Relaxed surfaces of TiNbIr2 (P4/mmm)

Miller indices refer to the conventional cell with roughly a = 2.9 Å, c = 7.2 Å. A slab's termination, or an adsorbate's site, needn't be the most stable one. Unless it was free, the lattice is the bulk crystal's, which may come from another functional.

A (102) slab (8 Ir, 4 Nb and 4 Ti atoms), relaxed in RPBE:
16
Lattice="2.944 0 0 0 9.38 0 0 0 21.8678" pbc="T T F"
Ti 0 7.87 7.354
Ir 1.472 0.706 7.593
Nb 0 3.099 7.594
Ir 1.472 5.567 7.639
Ir 1.472 7.897 9.569
Ti 0 5.686 9.696
Nb 0 0.963 9.879
Ir 1.472 3.414 9.896
Ir 1.472 6.106 11.972
Nb 0 8.557 11.989
Ti 0 3.834 12.172
Ir 1.472 1.623 12.299
Ir 1.472 3.953 14.229
Nb 0 6.422 14.274
Ir 1.472 8.814 14.275
Ti 0 1.65 14.514

A (102) slab with H added as an adsorbate (1 H, 16 Ir, 8 Nb and 8 Ti atoms), relaxed in RPBE with the first 16 atoms held:
33
Lattice="5.8879 0 0 0 9.38 0 0 0 21.8678" pbc="T T F"
Ti 0 7.87 6.104
Ti 2.944 7.87 6.104
Ir 1.472 0.706 6.343
Ir 4.416 0.706 6.343
Nb 0 3.099 6.344
Nb 2.944 3.099 6.344
Ir 1.472 5.567 6.389
Ir 4.416 5.567 6.389
Ir 1.472 7.897 8.319
Ir 4.416 7.897 8.319
Ti 0 5.686 8.446
Ti 2.944 5.686 8.446
Nb 0 0.963 8.629
Nb 2.944 0.963 8.629
Ir 1.472 3.414 8.646
Ir 4.416 3.414 8.646
Ir 1.472 6.068 10.691
Ir 4.416 6.055 10.708
Nb 2.945 8.533 10.741
Nb 5.886 8.533 10.741
Ti 0.008 3.812 10.921
Ti 2.936 3.812 10.921
Ir 1.472 1.596 11.057
Ir 4.416 1.625 11.066
Ir 4.416 3.838 13.015
Ir 1.472 3.942 12.98
Nb 0.021 6.443 13.002
Nb 2.923 6.443 13.002
Ir 1.472 8.804 13.026
Ir 4.416 8.826 13.031
Ti 0.007 1.63 13.28
Ti 2.937 1.63 13.28
H 4.416 5.291 14.057

A (102) slab with H added as an adsorbate (1 H, 16 Ir, 8 Nb and 8 Ti atoms), relaxed in RPBE with the first 16 atoms held:
33
Lattice="5.8879 0 0 0 9.38 0 0 0 21.8678" pbc="T T F"
Ti 0 7.87 6.104
Ti 2.944 7.87 6.104
Ir 1.472 0.706 6.343
Ir 4.416 0.706 6.343
Nb 0 3.099 6.344
Nb 2.944 3.099 6.344
Ir 1.472 5.567 6.389
Ir 4.416 5.567 6.389
Ir 1.472 7.897 8.319
Ir 4.416 7.897 8.319
Ti 0 5.686 8.446
Ti 2.944 5.686 8.446
Nb 0 0.963 8.629
Nb 2.944 0.963 8.629
Ir 1.472 3.414 8.646
Ir 4.416 3.414 8.646
Ir 1.472 6.035 10.696
Ir 4.416 6.075 10.679
Nb 0.002 8.544 10.766
Nb 2.942 8.544 10.766
Ti 2.955 3.815 10.91
Ti 5.877 3.815 10.91
Ir 4.416 1.625 11.041
Ir 1.472 1.643 11.057
Ir 4.416 4.073 12.947
Ir 1.472 4.168 12.971
Nb 2.953 6.566 12.961
Nb 5.879 6.566 12.961
Ir 1.472 8.935 13.056
Ir 4.416 8.944 13.06
Ti 2.958 1.744 13.268
Ti 5.874 1.744 13.268
H 1.472 3.007 14.256
